Relaxed structures: Pm-3m YPt3(100) on Fm-3m NdS(100)

1 cell of YPt3(100) on 1 of NdS(100), with [001] along [011]; the film is strained by −0.8% and −0.8% in the plane and +0.9% along its normal. The learned potential PET-MAD placed the film on the substrate, for up to three pairs of terminations. DFT then relaxed up to 6 Å on each side of the interface, with the rest of the substrate held and the rest of the film rigid, and the same atoms of each slab alone.

The interface (5 Nd, 9 Pt, 5 S and 3 Y atoms), relaxed in r2SCAN+rVV10:
22
Lattice="4.0555 0 0 0 4.0555 0 0 0 40.32" pbc="T T F"
S 2.029 2.035 7.399
Nd 0 0.007 7.657
S 0 0.006 10.486
Nd 2.029 2.033 10.468
Nd 0 0 13.425
S 2.028 2.028 13.425
Nd 2.03 2.026 16.318
S 0.003 4.054 16.35
S 2.036 2.023 19.095
Nd 0.009 4.05 20.054
Pt 0.014 2.021 22.249
Pt 2.042 4.048 22.249
Pt 2.042 2.02 24.247
Y 0.015 4.048 24.34
Pt 0.015 2.02 26.36
Pt 2.043 4.048 26.36
Pt 2.043 2.021 28.406
Y 0.015 4.047 28.431
Pt 0.015 2.02 30.506
Pt 2.042 4.049 30.507
Pt 2.041 2.019 32.413
Y 0.013 4.047 32.734

The strained slab of Pm-3m YPt3(100) alone (9 Pt and 3 Y atoms), relaxed in r2SCAN+rVV10:
12
Lattice="4.0555 0 0 0 4.0555 0 0 0 24" pbc="T T F"
Pt 0.027 2.016 6.82
Pt 2.055 4.044 6.82
Y 0.027 4.044 8.746
Pt 2.055 2.016 8.788
Pt 0.028 2.017 10.828
Pt 2.055 4.045 10.828
Pt 2.056 2.018 12.868
Y 0.028 4.044 12.893
Pt 0.028 2.017 14.968
Pt 2.054 4.045 14.969
Pt 2.054 2.016 16.875
Y 0.026 4.044 17.197

The interface (5 Nd, 9 Pt, 5 S and 3 Y atoms), relaxed in r2SCAN+rVV10:
22
Lattice="4.0555 0 0 0 4.0555 0 0 0 38.4" pbc="T T F"
S 2.029 2.035 6.628
Nd 0 0.007 6.887
S 0 0.006 9.716
Nd 2.029 2.033 9.698
Nd 0 0 12.655
S 2.028 2.028 12.655
Nd 2.032 2.025 15.494
S 0.004 4.052 15.589
S 2.036 2.022 18.355
Nd 0.008 4.05 18.604
Y 2.038 2.021 21.255
Pt 0.01 4.048 21.458
Pt 0.011 2.02 23.411
Pt 2.038 4.048 23.411
Y 2.039 2.02 25.467
Pt 0.011 4.047 25.479
Pt 0.011 2.019 27.532
Pt 2.039 4.048 27.532
Y 2.04 2.021 29.599
Pt 0.011 4.049 29.577
Pt 0.011 2.019 31.571
Pt 2.038 4.049 31.571

The strained slab of Pm-3m YPt3(100) alone (9 Pt and 3 Y atoms), relaxed in r2SCAN+rVV10:
12
Lattice="4.0555 0 0 0 4.0555 0 0 0 24" pbc="T T F"
Y 2.042 2.017 6.89
Pt 0.014 4.044 7.144
Pt 0.014 2.016 9.048
Pt 2.042 4.044 9.048
Y 2.042 2.017 11.109
Pt 0.014 4.044 11.094
Pt 0.014 2.015 13.157
Pt 2.042 4.045 13.157
Y 2.044 2.017 15.224
Pt 0.015 4.046 15.202
Pt 0.015 2.016 17.196
Pt 2.041 4.045 17.196
